Relaxed point defects in BaCa2V2O8 (P-3)

Each is one defect in a periodic cell, named by the atoms that it adds and removes. Nearby atoms may have rearranged, and its site needn't be the most stable one. Unless it was free, the lattice is the bulk crystal's, which may come from another functional.

One O vacancy (Ba6Ca12O47V12), relaxed in r2SCAN+U:
77
Lattice="2.8436 4.9253 8.9003 8.5308 -4.9253 -8.9003 -14.218 14.7758 0" pbc="T T T"
Ba 8.623 -4.622 -8.412
O 3.404 0.088 -7.509
O 6.729 -1.976 -7.37
O -1.827 6.415 -7.304
V 2.738 1.483 -6.796
V 5.869 -3.052 -6.348
Ca -2.96 8.015 -6.218
Ca 0.142 3.405 -6.091
O 0.035 5.761 -5.331
O 2.497 0.989 -5.179
O 6.506 -2.597 -4.803
O -3.403 7.762 -4.023
O 0.411 2.749 -3.89
O 2.667 -1.126 -3.324
Ca 0.477 6.633 -3.242
Ca 2.182 1.194 -2.894
Ca -7.99 11.907 -2.567
Ca -2.477 11.872 -2.609
V -2.833 8.163 -2.443
V -0.083 3.244 -2.326
V 5.381 3.248 -2.291
O -6.804 8.207 -2.298
O -1.149 7.887 -2.249
O -1.795 3.209 -2.113
O -3.227 9.779 -2.07
O 4 2.293 -1.989
O 0.551 4.797 -1.981
O 7.739 -0.118 -1.701
V -11.141 13.248 -1.701
V -5.336 13.358 -1.668
O -3.613 13.567 -1.599
O -3.811 7.139 -1.465
O 1.962 7.359 -1.462
O -5.997 11.769 -1.54
O -9.445 13.194 -1.463
O 0.726 2.144 -1.308
O 6.61 2.736 -1.213
O 2.507 -0.191 -0.828
Ba 2.743 4.917 -0.222
Ba -5.372 9.522 -0.212
Ba 0.259 9.474 -0.221
Ba -2.946 4.795 -0.074
Ba 5.395 0.56 0.098
O -8.016 9.956 1.042
O -2.42 9.934 1.092
O 0.601 5.059 1.434
O 4.04 6.768 1.435
O 3.874 2.853 1.473
O -1.622 6.755 1.584
O -4.663 11.455 1.637
O -7.947 12.778 1.721
O -2.15 12.736 1.808
V -8.679 11.242 1.94
O -4.792 7.807 1.977
V -3.004 11.25 2.002
O 0.915 7.831 2.054
O -10.787 14.978 2.087
O -5.018 15.053 2.143
V -0.059 6.422 2.207
O 1.291 2.011 2.376
O 7.022 2.049 2.429
V 2.99 1.808 2.499
Ca -5.914 13.061 2.589
Ca -2.78 8.336 2.834
Ca 5.463 3.546 3.229
Ca -0.169 3.554 3.171
O -2.864 10.668 3.616
O -0.233 5.859 3.832
O -10.639 16.989 4.056
O -6.199 12.799 4.834
O -2.433 7.86 5.067
Ca -2.575 11.559 5.716
Ca -0.534 6.685 5.973
V -5.659 13.298 6.408
O -6.184 14.88 6.741
O -3.524 9.826 6.851
O -9.117 16.707 7.563
